Relaxed crystal structures

VPdGe (Pnma), relaxed in PBEsol:
{"group": "Pnma", "cell": {"a": 6.004, "b": 3.904, "c": 7.41}, "sites": [["V", "4c", 0.0364, 0.25, 0.689], ["Pd", "4c", 0.1502, 0.25, 0.0606], ["Ge", "4c", 0.7354, 0.25, 0.1208]]}

Pd2CoGe (I4/mmm), relaxed in r2SCAN:
{"group": "I4/mmm", "cell": {"a": 3.873, "c": 7.4}, "sites": [["Co", "2a", 0, 0, 0], ["Ge", "2b", 0, 0, 0.5], ["Pd", "4d", 0, 0.5, 0.25]]}

Pd3Ge (I4/mmm), relaxed in r2SCAN:
{"group": "I4/mmm", "cell": {"a": 4.005, "c": 7.352}, "sites": [["Pd", "2a", 0, 0, 0], ["Ge", "2b", 0, 0, 0.5], ["Pd", "4d", 0, 0.5, 0.25]]}

Co2Pd16Ge9 (Amm2), relaxed in r2SCAN:
{"group": "Amm2", "cell": {"a": 10.122, "b": 11.771, "c": 6.755}, "sites": [["Pd", "2a", 0, 0, 0.268], ["Pd", "4d", 0, 0.1274, 0.8213], ["Pd", "4c", 0.3291, 0, 0.2543], ["Pd", "8f", 0.329, 0.1326, 0.8322], ["Co", "4c", 0.1708, 0, 0.576], ["Pd", "8f", 0.1637, 0.3058, 0.6654], ["Pd", "2b", 0.5, 0, 0.5852], ["Pd", "4e", 0.5, 0.3064, 0.6648], ["Ge", "4c", 0.1645, 0, 0.9807], ["Ge", "2b", 0.5, 0, -0.0245], ["Ge", "4d", 0, 0.176, 0.4662], ["Ge", "8f", 0.3358, 0.1707, 0.471]]}

CoPd5Ge3 (Pmm2), relaxed in r2SCAN:
{"group": "Pmm2", "cell": {"a": 3.456, "b": 11.611, "c": 6.598}, "sites": [["Co", "1a", 0, 0, 0.275], ["Co", "1c", 0.5, 0, 0.5631], ["Pd", "1b", 0, 0.5, 0.7577], ["Pd", "2g", 0, 0.1263, 0.8571], ["Pd", "2g", 0, 0.3643, 0.3558], ["Pd", "1d", 0.5, 0.5, 0.0979], ["Pd", "2h", 0.5, 0.3008, 0.6925], ["Pd", "2h", 0.5, 0.1858, 0.2066], ["Ge", "1c", 0.5, 0, 0.0123], ["Ge", "1d", 0.5, 0.5, 0.4893], ["Ge", "2g", 0, 0.1647, 0.4921], ["Ge", "2g", 0, 0.3302, -0.0115]]}

CoPd3Ge4 (Pm), relaxed in r2SCAN:
{"group": "Pm", "cell": {"a": 5.633, "b": 3.51, "c": 6.213, "beta": 89.91}, "sites": [["Co", "1a", 0.005, 0, 0.19], ["Pd", "1b", 0.5019, 0.5, 0.6854], ["Pd", "1b", 0.998, 0.5, 0.8023], ["Pd", "1a", 0.5078, 0, 0.2968], ["Ge", "1a", 0.1792, 0, 0.5578], ["Ge", "1b", 0.2936, 0.5, 0.0833], ["Ge", "1b", 0.8293, 0.5, 0.4003], ["Ge", "1a", 0.6962, 0, 0.9239]]}

FePd3Ge4 (Pm), relaxed in PBEsol:
{"group": "Pm", "cell": {"a": 5.682, "b": 3.381, "c": 6.252, "beta": 89.87}, "sites": [["Fe", "1a", 0.005, 0, 0.19], ["Pd", "1b", 0.5, 0.5, 0.6906], ["Pd", "1b", 0.9973, 0.5, 0.8046], ["Pd", "1a", 0.5085, 0, 0.3043], ["Ge", "1a", 0.1778, 0, 0.5553], ["Ge", "1b", 0.2933, 0.5, 0.0821], ["Ge", "1b", 0.8268, 0.5, 0.4096], ["Ge", "1a", 0.695, 0, 0.9343]]}

FePd2Ge3 (Pnma), relaxed in PBEsol:
{"group": "Pnma", "cell": {"a": 5.54, "b": 10.271, "c": 6.204}, "sites": [["Fe", "4c", 0.0106, 0.25, 0.2002], ["Pd", "8d", 0.001, 0.589, 0.1915], ["Ge", "4c", 0.1908, 0.25, 0.546], ["Ge", "8d", 0.187, 0.5918, 0.5928]]}

FePd2Ge3 (Pnma), relaxed in PBEsol:
{"group": "Pnma", "cell": {"a": 17.039, "b": 3.358, "c": 6.208}, "sites": [["Fe", "4c", 0.0017, 0.25, 0.1895], ["Pd", "4c", 0.3372, 0.25, 0.1987], ["Pd", "4c", 0.6658, 0.25, 0.1886], ["Ge", "4c", 0.0541, 0.25, 0.5761], ["Ge", "4c", 0.4059, 0.25, 0.5764], ["Ge", "4c", 0.7286, 0.25, 0.5649]]}

FePd2Ge3 (Pnma), relaxed in r2SCAN:
{"group": "Pnma", "cell": {"a": 5.721, "b": 10.226, "c": 6.279}, "sites": [["Fe", "4c", 0.0073, 0.25, 0.1938], ["Pd", "8d", 0.0014, 0.5841, 0.194], ["Ge", "4c", 0.1912, 0.25, 0.5538], ["Ge", "8d", 0.1872, 0.5911, 0.5802]]}
